Relaxed structures from a DFT study of interstitial H in amorphous InGaZnO4 (cooled at 270 K/ps)

They can include metastable forms and reference structures, such as a clean host or a free molecule. Learned potentials proposed many of the starting structures, and made any amorphous part.

A periodic cell (Ga24HIn24O96Zn24, charge +1), relaxed in r2SCAN:
169
Lattice="12.8965 0 0 0 12.8965 0 0 0 12.8965" pbc="T T T"
O 0.589 0.552 0.035
O 12.249 7.083 0.04
In 6.28 8.15 0.048
Zn 10.391 7.66 0.111
In 0.405 8.865 0.075
O 0.615 4.646 0.169
O 6.125 2.368 0.303
In 0.015 2.551 0.291
Zn 5.413 4.362 0.426
Ga 3.113 7.441 0.535
In 3.375 11.052 0.545
In 10.032 0.178 0.622
O 6.804 5.867 0.649
O 10.474 9.497 0.694
Zn 8.613 10.05 0.711
Ga 0.164 11.867 0.747
O 5.209 10.193 0.786
O 9.864 5.994 1.233
In 11.884 5.398 1.277
O 4.721 7.571 1.335
O 9.147 1.929 1.405
O 4.369 0.03 1.481
Zn 3.34 1.913 1.5
O 7.362 8.925 1.648
O 1.676 11.354 1.639
In 6.362 11.754 1.589
O 4.084 3.931 1.732
In 2.137 4.713 1.732
O 1.826 6.818 1.74
O 8.565 11.799 1.656
O 11.48 11.883 1.653
O 1.482 2.584 1.831
O 11.632 3.373 1.771
In 7.207 2.269 2.019
O 12.806 9.198 2.296
Zn 6.573 5.827 2.532
Ga 11.071 10.013 2.477
Zn 4.895 9.12 2.589
Ga 10.318 2.588 2.695
O 6.808 0.469 2.979
Zn 0.607 7.466 3.137
O 12.015 6.174 3.211
Zn 1.388 10.247 3.169
O 6.797 3.831 3.272
Zn 10.088 6.766 3.303
Zn 7.938 8.468 3.38
O 9.977 8.735 3.434
O 3.091 9.311 3.357
O 10.497 0.905 3.523
O 8.133 6.485 3.526
O 5.398 11.109 3.498
O 3.432 1.943 3.593
In 4.694 0.211 3.779
O 1.876 4.496 3.807
O 5.101 5.81 3.753
In 8.691 12.488 3.753
In 1.245 2.35 3.925
In 4.717 3.732 3.906
O 0.672 0.155 4.125
O 9.577 3.46 4.098
O 10.822 11.147 4.083
O 8.046 10.543 4.348
Ga 11.778 12.716 4.342
O 6.029 8.566 4.359
Zn 11.861 4.895 4.704
O 12.231 2.957 4.793
In 8.226 4.872 4.9
Ga 6.306 10.343 4.931
O 1.315 7.703 4.997
Ga 2.997 8.722 5.048
O 5.462 1.788 5.129
Ga 5.584 6.901 5.138
O 0.91 10.448 5.117
O 10.233 5.831 5.354
In 9.727 9.808 5.433
O 3.405 12.579 5.441
O 8.479 0.851 5.454
In 2.362 5.54 5.501
Ga 1.599 12.167 5.499
In 10.177 2.115 5.661
O 3.826 7.151 5.685
Zn 3.619 1.954 5.93
O 3.902 4.042 5.929
O 11.456 8.682 6.034
O 11.447 0.398 6.109
Ga 7.005 1.758 6.12
O 1.58 2.197 6.072
O 6.899 6.11 6.137
Ga 0.364 8.932 6.093
O 0.293 5.044 6.287
O 7.757 3.431 6.439
O 8.903 8.133 6.537
O 6.064 11.108 6.527
Ga 12.894 3.179 6.626
Ga 10.474 7.173 6.57
O 3.289 9.599 6.623
Zn 4.163 11.333 6.877
O 9.274 11.158 6.967
O 11.017 3.292 7.183
O 1.323 12.397 7.287
O 2.574 5.679 7.632
Ga 7.603 7.371 7.624
Zn 3.802 7.862 7.584
Zn 7.508 11.845 7.602
O 6.646 0.888 7.698
Zn 6.853 4.67 7.661
In 10.941 12.032 7.667
O 5.798 7.924 7.765
O 0.681 8.277 7.813
Zn 1.847 1.282 7.925
Ga 3.759 4.172 7.884
O 3.726 2.152 7.965
In 0.577 6.196 8.04
O 11.266 6.624 8.19
O 8.434 5.707 8.283
O 0.513 2.753 8.466
In 10.213 4.713 8.523
O 5.267 4.875 8.629
O 12.262 10.694 8.597
O 4.15 12.378 8.592
Ga 5.137 1.062 8.701
Ga 1.011 11.474 8.856
O 10.582 0.437 9.238
O 7.717 8.439 9.227
In 12.087 8.674 9.307
O 3.758 7.758 9.507
O 7.888 11.867 9.507
Ga 5.771 8.455 9.564
O 2.284 10.431 9.634
O 0.876 0.24 9.724
O 3.01 4.094 9.777
In 12.033 1.731 9.935
Ga 1.222 3.811 9.887
O 0.329 5.375 9.929
Ga 3.897 11.236 9.997
O 10.688 3.438 10.083
O 5.34 10.159 10.195
Ga 9.096 0.043 10.295
O 5.402 1.617 10.431
In 4.402 5.914 10.456
Zn 2.373 8.633 10.487
O 10.472 9.102 10.506
Ga 8.746 8.431 10.681
O 0.556 8.127 10.808
Zn 4.07 2.988 10.937
Zn 6.94 11 10.916
O 8.408 1.562 11.078
O 0.726 2.553 11.126
O 5.844 7.372 11.091
In 1.956 0.687 11.429
Zn 6.85 2.849 11.367
O 5.386 4.327 11.428
Ga 9.711 2.817 11.54
O 3.525 12.129 11.603
Zn 0.812 6.189 11.662
O 9.06 6.99 11.771
Zn 10.917 10.511 11.769
O 9.723 11.996 11.786
O 7.78 9.525 11.884
O 2.847 6.307 11.981
O 8.465 4.009 12.065
H 7.279 0.2 12.194
O 11.077 1.746 12.206
O 12.786 10.711 12.212
Zn 4.997 0.795 12.394
O 3.318 1.928 12.375
O 6.591 12.425 12.357
O 2.511 9.094 12.702
Ga 8.495 5.62 12.877

A periodic cell (Ga24HIn24O96Zn24, charge +1), relaxed in HSE06:
169
Lattice="12.8965 0 0 0 12.8965 0 0 0 12.8965" pbc="T T T"
O 0.579 0.557 0.039
In 6.293 8.114 0.047
O 12.271 7.085 0.052
Zn 10.408 7.653 0.112
In 0.408 8.872 0.064
O 0.614 4.637 0.195
O 6.125 2.375 0.293
In 0.01 2.55 0.3
Zn 5.403 4.361 0.426
Ga 3.106 7.438 0.524
In 3.37 11.055 0.548
In 10.018 0.174 0.624
O 6.818 5.853 0.651
O 10.455 9.492 0.708
Zn 8.59 10.041 0.736
O 5.197 10.217 0.818
Ga 0.155 11.872 0.753
O 9.879 5.987 1.217
In 11.882 5.388 1.274
O 4.718 7.577 1.302
O 9.144 1.905 1.428
O 4.36 0.048 1.494
Zn 3.328 1.916 1.505
O 7.347 8.89 1.646
O 1.674 11.362 1.633
In 6.336 11.783 1.595
O 11.464 11.888 1.639
O 4.07 3.93 1.739
O 1.851 6.792 1.743
O 8.534 11.805 1.656
O 11.611 3.366 1.758
In 2.127 4.698 1.764
O 1.467 2.579 1.851
In 7.206 2.268 1.997
O 12.813 9.196 2.286
Zn 6.608 5.791 2.54
Ga 11.077 10.004 2.481
Zn 4.904 9.111 2.576
Ga 10.318 2.578 2.706
O 6.802 0.491 2.968
Zn 0.616 7.453 3.121
O 12.022 6.162 3.197
Zn 1.402 10.237 3.158
O 6.792 3.81 3.252
Zn 10.105 6.768 3.318
Zn 7.94 8.442 3.375
O 9.967 8.735 3.437
O 3.107 9.308 3.363
O 10.489 0.889 3.535
O 8.154 6.458 3.532
O 5.413 11.144 3.514
O 3.43 1.957 3.614
In 8.664 12.514 3.743
In 4.689 0.225 3.787
O 1.846 4.501 3.826
O 5.123 5.797 3.753
In 1.243 2.349 3.941
In 4.734 3.728 3.908
O 0.665 0.158 4.15
O 9.575 3.448 4.107
O 10.866 11.119 4.083
O 6.048 8.571 4.353
O 8.067 10.578 4.356
Ga 11.774 12.705 4.354
Zn 11.874 4.897 4.707
O 12.229 2.949 4.792
In 8.247 4.875 4.92
Ga 6.324 10.351 4.919
O 1.319 7.704 4.991
Ga 2.994 8.716 5.048
O 5.466 1.785 5.124
Ga 5.588 6.902 5.125
O 0.937 10.437 5.119
O 10.24 5.84 5.348
O 8.477 0.867 5.448
In 9.736 9.82 5.429
O 3.404 12.579 5.437
In 2.37 5.528 5.51
Ga 1.604 12.159 5.504
In 10.185 2.101 5.653
O 3.832 7.146 5.68
Zn 3.618 1.967 5.923
O 3.911 4.044 5.921
O 11.455 8.681 6.016
O 11.43 0.383 6.115
Ga 7.003 1.766 6.12
O 1.571 2.215 6.079
O 6.909 6.131 6.128
Ga 0.359 8.924 6.079
O 0.284 5.043 6.292
O 7.723 3.448 6.428
O 8.917 8.145 6.542
O 6.08 11.086 6.526
Ga 12.882 3.186 6.627
Ga 10.48 7.179 6.569
O 3.305 9.6 6.61
Zn 4.183 11.339 6.868
O 9.299 11.155 6.972
O 10.998 3.295 7.163
O 1.328 12.399 7.288
O 2.545 5.643 7.621
Ga 7.622 7.383 7.626
Zn 3.845 7.903 7.572
Zn 7.517 11.834 7.605
O 6.639 0.89 7.69
Zn 6.837 4.701 7.654
In 10.945 12.035 7.681
O 5.823 7.932 7.781
O 0.647 8.266 7.804
Zn 1.834 1.293 7.918
Ga 3.747 4.164 7.885
O 3.726 2.148 7.956
In 0.566 6.193 8.037
O 11.262 6.6 8.174
O 8.44 5.707 8.27
O 0.486 2.75 8.47
In 10.209 4.71 8.506
O 5.248 4.877 8.629
O 12.273 10.71 8.602
O 4.168 12.369 8.6
Ga 5.135 1.062 8.697
Ga 1.022 11.487 8.86
O 7.73 8.43 9.242
O 10.598 0.429 9.254
In 12.103 8.702 9.316
O 3.766 7.752 9.493
O 7.897 11.868 9.513
Ga 5.786 8.456 9.575
O 2.287 10.435 9.634
O 0.893 0.25 9.73
O 2.994 4.077 9.77
In 12.029 1.735 9.947
Ga 1.209 3.805 9.882
O 0.339 5.378 9.923
Ga 3.897 11.236 10.004
O 10.681 3.437 10.059
O 5.339 10.157 10.199
Ga 9.099 0.047 10.297
O 5.396 1.626 10.421
In 4.399 5.919 10.443
Zn 2.377 8.622 10.476
O 10.483 9.102 10.506
Ga 8.759 8.435 10.69
O 0.553 8.143 10.804
Zn 4.065 2.994 10.936
Zn 6.943 10.995 10.92
O 8.409 1.573 11.055
O 0.709 2.556 11.13
O 5.837 7.37 11.093
In 1.943 0.686 11.442
Zn 6.847 2.858 11.358
O 5.365 4.341 11.428
Ga 9.711 2.819 11.517
O 3.503 12.121 11.609
Zn 0.81 6.187 11.663
O 9.064 6.994 11.777
Zn 10.898 10.51 11.791
O 9.719 12.009 11.792
O 2.838 6.342 11.946
O 7.781 9.517 11.89
O 8.476 4.01 12.058
H 7.262 0.197 12.195
O 11.068 1.756 12.204
O 12.769 10.71 12.231
Zn 4.988 0.804 12.383
O 3.307 1.921 12.365
O 6.577 12.428 12.36
O 2.498 9.098 12.724
Ga 8.507 5.616 12.87

A periodic cell (Ga24HIn24O96Zn24, net moment 1 μB), relaxed in r2SCAN:
169
Lattice="12.8965 0 0 0 12.8965 0 0 0 12.8965" pbc="T T T"
O 0.554 0.572 0.039
O 12.298 7.107 0.029
In 6.269 8.206 0.034
In 8.694 0.394 0.138
O 0.635 4.653 0.146
In 0.455 8.902 0.067
O 2.51 9.096 0.106
In 0.011 2.572 0.192
O 6.23 2.436 0.359
Zn 5.46 4.398 0.44
Ga 3.101 7.415 0.623
In 3.416 11.021 0.581
O 6.864 5.793 0.685
O 10.509 9.544 0.75
Zn 8.619 9.989 0.793
O 5.233 10.103 0.888
Ga 0.247 11.932 0.895
O 9.91 6 1.101
In 11.92 5.393 1.248
O 4.766 7.483 1.32
O 8.935 2.043 1.376
O 4.411 0.018 1.531
Zn 3.371 1.847 1.51
O 11.592 3.36 1.645
O 7.467 8.715 1.644
O 4.111 3.903 1.688
In 2.161 4.663 1.684
O 1.799 11.435 1.737
In 6.311 11.714 1.688
O 8.521 11.748 1.685
O 1.512 2.578 1.799
O 1.827 6.723 1.828
In 7.062 2.333 2.227
O 11.887 11.707 2.165
O 12.85 9.07 2.351
Ga 10.275 2.547 2.528
Ga 11.136 9.941 2.543
Zn 6.618 5.906 2.55
Zn 4.875 8.991 2.626
Zn 10.022 6.801 2.959
O 6.834 0.452 3.054
Zn 1.417 10.193 3.137
O 11.901 6.104 3.245
Zn 0.569 7.384 3.194
O 10.522 0.91 3.406
O 10.002 8.673 3.438
O 3.09 9.209 3.37
O 6.716 3.872 3.492
Zn 7.935 8.478 3.459
O 3.535 1.944 3.612
O 8.216 6.446 3.58
O 5.365 11.096 3.581
O 5.072 5.93 3.664
O 2.188 4.433 3.823
In 8.747 12.399 3.751
In 4.742 0.208 3.895
In 1.336 2.286 3.898
In 4.518 3.909 3.873
Ga 11.861 12.54 3.939
O 0.767 0.158 4.048
O 9.712 3.521 4.014
O 10.605 11.124 4.115
O 6.004 8.537 4.388
O 7.998 10.444 4.375
O 12.361 2.958 4.686
Zn 11.636 4.797 4.695
In 8.224 4.795 4.908
Ga 6.268 10.309 4.995
Ga 5.562 6.865 5.146
O 1.313 7.643 5.05
Ga 2.985 8.671 5.068
O 0.921 10.413 5.125
O 5.545 1.674 5.306
O 8.562 0.851 5.415
In 10.408 1.906 5.398
In 9.717 9.76 5.47
Ga 1.565 12.174 5.477
O 3.386 12.552 5.472
In 2.282 5.521 5.574
O 3.816 7.095 5.739
O 11.594 0.177 5.827
O 10.18 5.494 5.943
Zn 3.721 2.027 5.975
O 3.972 4.091 5.984
O 11.489 8.607 5.985
O 1.669 2.222 6.061
O 6.876 6.039 6.092
Ga 7.133 1.711 6.22
Ga 0.391 8.914 6.152
O 0.186 5.054 6.263
O 8.911 8.075 6.514
Ga 0.068 3.161 6.562
O 7.908 3.426 6.624
O 3.36 9.586 6.601
O 6.069 11.081 6.598
Ga 10.503 7.167 6.677
Zn 4.151 11.362 6.89
O 11.121 2.932 7.037
O 9.3 11.11 7.011
O 1.27 12.451 7.256
Zn 3.923 7.893 7.548
In 11.021 12.056 7.497
Zn 6.76 4.737 7.654
O 2.421 5.533 7.678
Ga 7.656 7.367 7.678
Zn 7.538 11.752 7.676
O 6.765 0.854 7.807
O 5.879 7.94 7.773
Zn 1.898 1.29 7.933
Ga 3.745 4.183 7.937
In 9.816 4.343 7.887
O 0.794 8.279 7.878
O 3.774 2.173 8.016
In 0.436 6.172 8.069
O 8.343 5.729 8.345
O 11.295 6.897 8.325
O 0.588 2.816 8.439
O 12.26 10.67 8.512
O 5.22 4.981 8.64
O 4.133 12.417 8.604
Ga 5.192 1.062 8.721
Ga 0.974 11.518 8.816
O 10.668 0.445 9.092
O 7.77 8.523 9.233
In 11.983 8.703 9.325
O 3.767 7.728 9.437
O 2.293 10.46 9.485
O 10.521 3.453 9.612
Ga 5.838 8.494 9.572
O 8.009 11.776 9.554
O 0.892 0.256 9.71
In 12.06 1.841 9.831
O 3.084 4.119 9.845
Zn 2.139 8.563 9.838
Ga 1.299 3.847 9.882
O 0.379 5.389 9.986
Ga 3.893 11.226 9.994
Ga 9.227 0.054 10.171
O 5.353 10.167 10.202
O 5.504 1.708 10.43
H 5.925 12.647 10.445
In 4.385 5.943 10.499
Ga 8.733 8.644 10.727
O 10.499 9.209 10.693
O 0.548 8.21 10.785
Zn 4.086 2.982 11.018
Zn 6.843 11.227 11.024
O 8.523 1.568 11.089
O 0.907 2.541 11.089
O 5.854 7.398 11.083
Ga 9.761 3.021 11.216
In 1.967 0.647 11.45
Zn 6.895 2.925 11.381
O 5.392 4.352 11.446
O 3.452 12.024 11.613
Zn 0.87 6.236 11.668
O 11.222 2.133 11.835
O 8.483 4.133 11.828
O 8.954 7.175 11.821
O 9.851 12.188 11.759
O 7.723 9.691 11.922
Zn 10.943 10.677 11.945
O 2.86 6.291 12.051
O 3.438 1.806 12.39
O 12.813 10.785 12.366
Zn 5.184 0.821 12.501
O 6.737 12.5 12.607
Ga 8.497 5.675 12.778
Zn 10.476 7.741 12.849

A periodic cell (Ga24HIn24O96Zn24, net moment 1 μB), relaxed in HSE06:
169
Lattice="12.8965 0 0 0 12.8965 0 0 0 12.8965" pbc="T T T"
O 12.339 7.105 0.03
In 6.235 8.247 0.021
In 0.465 8.912 0.015
In 8.628 0.375 0.147
O 0.597 0.573 0.069
O 2.51 9.068 0.086
In 12.886 2.556 0.178
O 0.617 4.63 0.16
O 6.205 2.443 0.422
Zn 5.365 4.48 0.474
In 3.405 10.983 0.55
Ga 3.088 7.381 0.588
O 6.898 5.707 0.707
O 10.5 9.571 0.761
Zn 8.604 9.939 0.849
O 5.224 10.097 0.899
Ga 0.26 11.929 0.909
In 11.913 5.391 1.248
O 9.951 6.098 1.158
O 4.76 7.455 1.263
O 8.893 2.008 1.383
O 4.385 0.02 1.529
Zn 3.327 1.851 1.512
O 11.528 3.358 1.572
O 7.449 8.636 1.647
O 4.052 3.898 1.686
In 2.108 4.645 1.715
O 1.815 11.402 1.722
In 6.276 11.714 1.698
O 8.458 11.73 1.675
O 1.481 2.568 1.816
O 1.844 6.698 1.813
O 11.907 11.699 2.182
In 7.059 2.333 2.289
O 12.854 9.06 2.337
Ga 10.255 2.536 2.509
Ga 11.155 9.939 2.546
Zn 6.678 5.896 2.571
Zn 4.869 8.922 2.62
O 6.814 0.443 3.049
Zn 10.069 6.817 3.026
Zn 1.431 10.161 3.127
O 11.932 6.08 3.246
Zn 0.584 7.375 3.172
O 10.52 0.904 3.386
O 3.099 9.168 3.375
O 6.694 3.867 3.533
Zn 7.946 8.471 3.469
O 10.01 8.692 3.452
O 3.529 1.949 3.637
O 5.084 5.942 3.625
O 8.249 6.438 3.611
O 5.363 11.109 3.583
In 8.741 12.387 3.736
O 2.19 4.428 3.843
In 4.732 0.205 3.915
In 1.317 2.267 3.907
In 4.491 3.943 3.857
Ga 11.848 12.54 3.944
O 9.689 3.501 3.998
O 0.752 0.15 4.065
O 10.587 11.131 4.11
O 6 8.528 4.378
O 8.003 10.435 4.378
O 12.354 2.96 4.678
Zn 11.647 4.802 4.715
In 8.232 4.788 4.921
O 1.311 7.612 5.05
Ga 6.27 10.302 4.975
Ga 5.566 6.848 5.122
Ga 2.977 8.621 5.065
O 0.929 10.38 5.119
O 5.534 1.635 5.326
O 8.563 0.858 5.373
In 10.407 1.902 5.372
In 9.723 9.768 5.479
Ga 1.556 12.138 5.469
O 3.372 12.503 5.454
In 2.265 5.505 5.596
O 3.824 7.054 5.733
O 11.56 0.17 5.829
Zn 3.695 2.063 5.921
O 3.977 4.092 5.984
O 10.181 5.495 5.953
O 11.485 8.599 5.987
O 1.648 2.232 6.056
O 6.869 6.03 6.077
Ga 0.389 8.888 6.148
Ga 7.146 1.717 6.182
O 0.18 5.048 6.285
O 8.918 8.084 6.537
Ga 0.046 3.16 6.563
O 7.909 3.424 6.625
O 3.339 9.525 6.598
O 6.064 11.032 6.592
Ga 10.502 7.166 6.694
Zn 4.136 11.283 6.843
O 11.102 2.93 7.01
O 9.294 11.095 7.035
O 1.254 12.431 7.243
Zn 3.962 7.862 7.537
In 11.001 12.061 7.504
Zn 6.754 4.767 7.642
O 2.406 5.491 7.692
Ga 7.679 7.389 7.714
Zn 7.528 11.724 7.676
O 6.765 0.847 7.756
O 5.901 7.927 7.811
Zn 1.853 1.279 7.894
Ga 3.744 4.168 7.932
In 9.792 4.317 7.871
O 0.79 8.254 7.875
O 3.751 2.132 7.984
In 0.421 6.156 8.088
O 8.348 5.732 8.338
O 11.3 6.917 8.338
O 0.574 2.797 8.44
Ga 5.122 0.955 8.505
O 12.238 10.668 8.504
O 4.132 12.315 8.567
O 5.216 4.947 8.658
Ga 0.951 11.511 8.806
O 10.624 0.444 9.095
O 7.773 8.541 9.267
In 11.968 8.712 9.329
O 3.773 7.72 9.432
O 2.26 10.444 9.476
O 10.519 3.432 9.583
Ga 5.834 8.504 9.596
O 7.844 11.937 9.585
O 0.877 0.239 9.71
Zn 2.105 8.534 9.745
In 12.066 1.809 9.811
O 3.123 4.04 9.846
Ga 1.329 3.807 9.882
O 0.418 5.352 9.983
Ga 3.855 11.181 9.993
Ga 9.174 0.097 10.168
O 5.358 10.19 10.224
O 5.526 1.444 10.291
H 6.495 1.369 10.34
In 4.392 5.933 10.477
Ga 8.752 8.628 10.75
O 10.496 9.244 10.696
O 0.538 8.203 10.761
Zn 4.201 2.946 10.999
O 8.435 1.646 11.082
O 0.905 2.518 11.092
O 5.845 7.39 11.091
Zn 6.87 11.175 11.063
Ga 9.806 3.007 11.191
In 1.959 0.637 11.443
O 5.451 4.33 11.456
O 3.427 11.998 11.598
Zn 7.065 3.21 11.74
Zn 0.868 6.21 11.666
O 9.779 12.212 11.745
O 11.229 2.066 11.792
O 9.024 7.166 11.815
O 8.697 4.197 11.954
O 2.879 6.25 12.021
O 7.73 9.644 11.959
Zn 10.915 10.719 11.958
O 3.475 1.791 12.331
O 12.789 10.796 12.38
Zn 5.157 0.807 12.637
O 6.684 12.494 12.562
Ga 8.558 5.752 12.866
Zn 10.531 7.775 12.852

A periodic cell (Ga24HIn24O96Zn24, charge -1), relaxed in r2SCAN:
169
Lattice="12.8965 0 0 0 12.8965 0 0 0 12.8965" pbc="T T T"
O 0.474 0.572 0.031
O 12.343 7.121 0.006
In 0.515 8.913 0.042
In 8.771 0.397 0.153
In 0.014 2.58 0.19
O 0.661 4.655 0.152
O 6.247 2.38 0.275
O 2.55 9.079 0.273
Zn 5.472 4.318 0.464
In 3.361 11.09 0.645
Ga 3.137 7.396 0.732
O 10.461 9.513 0.772
O 7.02 5.364 0.906
Zn 8.572 9.918 0.882
O 5.229 10.212 0.872
Ga 0.203 11.929 0.892
O 9.956 6.004 1.085
In 11.953 5.41 1.249
O 4.869 7.535 1.321
Zn 3.444 1.785 1.434
O 8.955 2.079 1.355
O 7.392 8.549 1.639
O 11.63 3.371 1.663
O 4.113 3.812 1.682
In 2.177 4.613 1.68
O 8.517 11.707 1.711
In 6.292 11.865 1.656
O 4.332 12.885 1.663
O 1.576 2.522 1.761
O 1.725 11.447 1.787
O 1.88 6.673 1.913
In 7.057 2.402 2.157
O 11.831 11.704 2.153
Zn 6.507 6.478 2.332
O 12.839 9.052 2.354
Ga 10.286 2.569 2.521
Ga 11.13 9.929 2.545
Zn 4.915 9.14 2.653
O 6.84 0.507 3.041
Zn 9.993 6.785 2.954
O 11.892 6.107 3.247
Zn 0.557 7.374 3.206
Zn 1.401 10.164 3.152
O 10.515 0.92 3.387
O 10.004 8.668 3.445
O 3.101 9.204 3.356
Zn 7.97 8.537 3.493
O 5.165 5.913 3.599
O 8.176 6.485 3.553
O 5.436 11.07 3.568
O 3.552 1.955 3.716
O 6.674 3.584 3.742
In 8.727 12.399 3.748
In 4.547 3.924 3.848
O 2.201 4.41 3.813
In 4.718 0.173 3.937
In 1.364 2.264 3.882
Ga 11.844 12.538 3.928
O 0.747 0.157 4.043
O 9.73 3.557 3.999
O 10.597 11.119 4.126
O 6.011 8.539 4.4
O 8.013 10.432 4.424
O 12.38 2.962 4.661
Zn 11.602 4.785 4.685
In 8.136 4.784 4.808
O 1.328 7.632 5.049
Ga 6.277 10.305 5.04
Ga 5.589 6.838 5.106
Ga 3.012 8.643 5.05
O 0.887 10.395 5.124
O 8.575 0.84 5.408
In 10.409 1.903 5.373
O 3.362 12.383 5.43
O 5.505 1.452 5.472
In 9.745 9.774 5.514
Ga 1.545 12.148 5.461
In 2.28 5.502 5.559
O 3.836 7.05 5.682
O 11.576 0.173 5.811
O 10.176 5.495 5.943
Zn 3.732 2.094 5.958
O 4.013 4.123 5.977
O 11.503 8.589 5.988
O 1.678 2.242 6.06
O 6.883 6.024 6.079
Ga 7.148 1.696 6.218
Ga 0.406 8.898 6.156
O 0.191 5.06 6.262
Ga 0.073 3.165 6.543
O 8.925 8.081 6.538
O 7.917 3.424 6.613
O 3.385 9.519 6.594
O 6.072 11.055 6.647
Ga 10.509 7.154 6.691
Zn 4.13 11.318 6.947
O 11.132 2.917 7.005
O 9.331 11.109 7.064
O 1.21 12.491 7.222
Zn 3.933 7.795 7.519
In 11.064 12.067 7.508
Zn 6.754 4.736 7.639
O 2.441 5.565 7.661
Ga 7.666 7.358 7.687
Zn 7.55 11.771 7.7
O 6.857 0.871 7.846
In 9.768 4.298 7.82
O 5.887 7.923 7.752
Zn 1.917 1.305 7.918
Ga 3.759 4.207 7.945
O 0.82 8.281 7.884
O 3.772 2.218 8.016
In 0.444 6.172 8.072
O 8.343 5.722 8.343
O 11.321 6.928 8.339
O 0.592 2.848 8.436
O 12.296 10.675 8.537
O 5.23 5.01 8.648
O 4.163 12.474 8.585
Ga 5.236 1.102 8.682
Ga 1.026 11.538 8.792
O 10.661 0.453 9.086
O 7.758 8.511 9.249
O 2.441 10.518 9.28
O 3.767 7.703 9.421
In 12.003 8.717 9.35
O 10.525 3.45 9.549
Ga 5.806 8.48 9.544
O 7.963 11.814 9.591
O 0.875 0.286 9.668
Zn 2.166 8.67 9.704
In 12.064 1.849 9.803
Ga 1.3 3.856 9.889
O 3.078 4.165 9.856
O 0.401 5.415 10.003
Ga 3.963 11.355 10.094
Ga 9.22 0.062 10.173
O 5.328 10.106 10.248
O 5.607 1.915 10.3
In 4.362 5.969 10.532
O 10.493 9.149 10.731
O 0.631 8.266 10.766
Ga 8.705 8.622 10.752
H 5.183 12.406 10.888
Zn 4.091 2.999 10.992
Zn 6.786 11.272 11.014
O 8.557 1.58 11.094
O 0.934 2.549 11.099
O 5.858 7.408 11.095
Ga 9.77 3.039 11.159
Zn 6.925 3.06 11.316
In 1.909 0.625 11.452
O 5.352 4.407 11.486
O 2.932 11.731 11.633
O 8.511 4.203 11.705
Zn 0.925 6.267 11.669
O 9.915 12.215 11.749
O 11.243 2.198 11.805
O 8.903 7.183 11.883
O 7.741 9.732 11.949
Zn 10.891 10.639 11.98
Zn 5.379 0.836 12.083
O 2.882 6.307 12.133
O 3.535 1.665 12.283
O 12.763 10.761 12.387
O 6.849 12.533 12.616
Ga 8.498 5.65 12.813
Zn 10.5 7.727 12.82
In 6.14 8.506 12.802
